Relaxed structures: I41/amd Sn(101) on I41md NbAs(101)

4 cells of Sn(101) on 4 of NbAs(101), with [10-1] along [010]; the film is strained by +4.7% and +3.9% in the plane and −3.5% along its normal. The learned potential PET-MAD placed the film on the substrate, for up to three pairs of terminations. DFT then relaxed up to 6 Å on each side of the interface, with the rest of the substrate held and the rest of the film rigid, and the same atoms of each slab alone.

The interface (As32Nb32Sn40), relaxed in r2SCAN+rVV10:
104
Lattice="-6.9071 0 0 0 -12.2167 0 0 0 38.4" pbc="T T F"
As -5.204 -7.483 6.647
As -1.75 -7.483 6.647
As -3.477 -1.375 6.647
As -0.023 -1.375 6.647
Nb -5.178 -9.634 7.917
Nb -1.725 -9.634 7.917
Nb -6.905 -3.526 7.917
Nb -3.452 -3.526 7.917
Nb -3.456 -7.019 8.606
Nb -0.003 -7.019 8.606
Nb -5.183 -0.911 8.606
Nb -1.73 -0.911 8.606
As -3.453 -11.181 9.138
As 0.001 -11.181 9.138
As -5.18 -5.072 9.138
As -1.726 -5.072 9.138
As -5.184 -8.37 10.066
As -1.731 -8.37 10.066
As -3.457 -2.261 10.066
As -0.004 -2.261 10.066
Nb -5.181 -10.768 11.121
Nb -1.727 -10.768 11.121
Nb -3.454 -4.66 11.121
Nb 0 -4.66 11.121
Nb -3.454 -7.953 11.962
Nb 0 -7.953 11.962
Nb -5.18 -1.845 11.962
Nb -1.727 -1.845 11.962
As -3.454 -12.174 12.518
As 0 -12.174 12.518
As -5.18 -6.066 12.518
As -1.727 -6.066 12.518
As -5.18 -9.364 13.346
As -1.727 -9.364 13.346
As -3.454 -3.255 13.346
As 0 -3.255 13.346
Nb -5.176 -11.749 14.439
Nb -1.724 -11.747 14.442
Nb -3.457 -5.635 14.446
Nb -0.002 -5.636 14.444
Nb -3.461 -8.923 15.266
Nb -0.006 -8.923 15.267
Nb -5.172 -2.816 15.266
Nb -1.718 -2.819 15.267
As -5.185 -7.037 15.823
As -1.732 -7.035 15.819
As -6.903 -0.931 15.815
As -3.444 -0.933 15.819
As -5.193 -10.354 16.657
As -1.738 -10.347 16.664
As -6.885 -4.237 16.669
As -3.443 -4.232 16.671
Nb -5.165 -0.486 17.741
Nb -1.717 -0.484 17.746
Nb -3.455 -6.585 17.751
Nb -0.02 -6.586 17.753
Nb -3.477 -10.026 18.584
Nb -0.019 -10.024 18.586
Nb -5.152 -3.902 18.609
Nb -1.702 -3.89 18.584
As -5.213 -8.124 18.887
As -1.762 -8.125 18.934
As -6.856 -2.003 18.914
As -3.43 -1.99 18.96
Sn -5.197 -11.483 20.522
Sn -3.39 -5.308 20.549
Sn -0.005 -5.309 20.549
Sn -1.761 -11.369 20.596
Sn -3.596 -8.231 21.096
Sn -0.018 -8.219 21.105
Sn -1.575 -2.029 21.073
Sn -5.086 -2.189 21.26
Sn -5.704 -11.239 23.628
Sn -2.617 -11.234 23.624
Sn -6.268 -5.149 23.56
Sn -3.245 -5.134 23.628
Sn -2.753 -2.131 23.796
Sn -2.532 -8.15 23.885
Sn -6.479 -8.242 24.083
Sn -6.583 -2.061 24.054
Sn -0.958 -11.277 26.277
Sn -4.411 -8.223 26.277
Sn -0.958 -5.168 26.277
Sn -4.411 -2.114 26.277
Sn -4.785 -11.278 26.815
Sn -1.331 -8.224 26.815
Sn -4.785 -5.17 26.815
Sn -1.331 -2.115 26.815
Sn -2.663 -11.28 29.072
Sn -6.116 -8.226 29.072
Sn -2.663 -5.172 29.072
Sn -6.116 -2.118 29.072
Sn -6.415 -11.28 29.458
Sn -2.961 -8.226 29.458
Sn -6.415 -5.172 29.458
Sn -2.961 -2.118 29.458
Sn -4.29 -11.276 31.685
Sn -0.837 -8.222 31.685
Sn -4.29 -5.167 31.685
Sn -0.837 -2.113 31.685
Sn -1.3 -11.275 31.938
Sn -4.754 -8.221 31.938
Sn -1.3 -5.167 31.938
Sn -4.754 -2.112 31.938

The strained slab of I41/amd Sn(101) alone (Sn40), relaxed in r2SCAN+rVV10:
40
Lattice="-6.9071 0 0 0 -12.2167 0 0 0 24" pbc="T T F"
Sn -4.39 -11.303 6.522
Sn -0.936 -8.249 6.522
Sn -4.39 -5.195 6.522
Sn -0.936 -2.14 6.522
Sn -1.373 -11.303 6.676
Sn -4.827 -8.249 6.676
Sn -1.373 -5.195 6.676
Sn -4.827 -2.14 6.676
Sn -6.255 -11.304 9.036
Sn -2.801 -8.249 9.036
Sn -6.255 -5.195 9.037
Sn -2.801 -2.141 9.036
Sn -3.055 -11.304 9.379
Sn -6.508 -8.25 9.379
Sn -3.055 -5.196 9.379
Sn -6.508 -2.142 9.379
Sn -0.951 -11.306 11.721
Sn -4.405 -8.252 11.721
Sn -0.951 -5.197 11.721
Sn -4.405 -2.143 11.721
Sn -4.778 -11.307 12.259
Sn -1.325 -8.253 12.259
Sn -4.778 -5.198 12.259
Sn -1.325 -2.144 12.259
Sn -2.656 -11.309 14.516
Sn -6.11 -8.255 14.516
Sn -2.656 -5.201 14.516
Sn -6.11 -2.147 14.516
Sn -6.408 -11.309 14.902
Sn -2.954 -8.255 14.902
Sn -6.408 -5.2 14.902
Sn -2.954 -2.146 14.902
Sn -4.284 -11.305 17.129
Sn -0.83 -8.25 17.129
Sn -4.284 -5.196 17.129
Sn -0.83 -2.142 17.129
Sn -1.294 -11.304 17.382
Sn -4.747 -8.25 17.382
Sn -1.294 -5.195 17.382
Sn -4.747 -2.141 17.382

The interface (As32Nb32Sn40), relaxed in r2SCAN+rVV10:
104
Lattice="-6.9071 0 0 0 -12.2167 0 0 0 38.4" pbc="T T F"
Nb -5.182 -8.361 6.722
Nb -1.729 -8.361 6.722
Nb -3.455 -2.252 6.722
Nb -0.002 -2.252 6.722
Nb -6.905 -6.129 7.421
Nb -3.452 -6.129 7.421
Nb -5.178 -0.021 7.421
Nb -1.725 -0.021 7.421
As -3.453 -10.17 7.727
As 0 -10.17 7.727
As -5.18 -4.061 7.727
As -1.726 -4.061 7.727
As -5.18 -7.309 8.932
As -1.726 -7.309 8.932
As -3.453 -1.2 8.932
As 0 -1.2 8.932
Nb -5.181 -9.759 9.798
Nb -1.727 -9.759 9.798
Nb -3.454 -3.651 9.798
Nb -0.001 -3.651 9.798
Nb -6.905 -6.916 10.775
Nb -3.451 -6.916 10.775
Nb -5.178 -0.808 10.775
Nb -1.725 -0.808 10.775
As -3.454 -11.113 11.235
As 0 -11.113 11.235
As -5.181 -5.005 11.235
As -1.727 -5.005 11.235
As -5.18 -8.387 12.073
As -1.727 -8.387 12.073
As -3.454 -2.279 12.073
As 0 -2.279 12.073
Nb -5.18 -10.763 13.173
Nb -1.727 -10.763 13.173
Nb -3.454 -4.655 13.173
Nb 0 -4.655 13.173
Nb -3.454 -7.933 14
Nb 0 -7.933 13.999
Nb -5.181 -1.836 14.009
Nb -1.728 -1.838 14.007
As -0.006 -12.169 14.547
As -3.455 -12.165 14.552
As -5.179 -6.049 14.568
As -1.725 -6.048 14.571
As -5.179 -9.352 15.352
As -1.731 -9.35 15.356
As -6.906 -3.239 15.387
As -3.454 -3.239 15.386
Nb -5.196 -11.735 16.479
Nb -1.726 -11.727 16.489
Nb -6.894 -5.61 16.519
Nb -3.453 -5.608 16.519
Nb 0 -8.828 17.239
Nb -3.462 -8.843 17.254
Nb -5.175 -2.735 17.309
Nb -1.724 -2.719 17.298
As -1.724 -6.99 17.925
As -3.468 -0.847 17.934
As -5.17 -6.978 17.969
As -0.014 -0.866 17.964
As -5.228 -10.286 18.525
As -1.717 -10.272 18.548
As -3.388 -4.216 18.647
As -0.005 -4.211 18.648
Sn -1.411 -7.022 20.72
Sn -5.086 -3.69 20.692
Sn -0.712 -0.904 20.731
Sn -3.924 -0.778 20.703
Sn -5.205 -6.894 20.833
Sn -1.63 -3.904 20.926
Sn -4.694 -9.911 21.053
Sn -1.691 -10.003 21.184
Sn -3.074 -6.965 23.434
Sn -6.541 -10.147 23.482
Sn -6.387 -3.984 23.645
Sn -2.954 -0.916 23.647
Sn -6.906 -7.033 23.817
Sn -3.359 -3.94 23.84
Sn -6.864 -0.958 23.759
Sn -3.428 -10.05 24.035
Sn -1.288 -10.087 26.145
Sn -4.741 -7.033 26.145
Sn -1.288 -3.979 26.145
Sn -4.741 -0.925 26.145
Sn -5.115 -10.088 26.683
Sn -1.661 -7.034 26.683
Sn -5.115 -3.98 26.683
Sn -1.661 -0.926 26.683
Sn -2.993 -10.091 28.939
Sn -6.446 -7.037 28.939
Sn -2.993 -3.982 28.939
Sn -6.446 -0.928 28.939
Sn -6.744 -10.091 29.326
Sn -3.291 -7.036 29.326
Sn -6.744 -3.982 29.326
Sn -3.291 -0.928 29.326
Sn -4.62 -10.086 31.552
Sn -1.167 -7.032 31.552
Sn -4.62 -3.978 31.552
Sn -1.167 -0.924 31.552
Sn -1.63 -10.085 31.805
Sn -5.084 -7.031 31.805
Sn -1.63 -3.977 31.805
Sn -5.084 -0.923 31.805
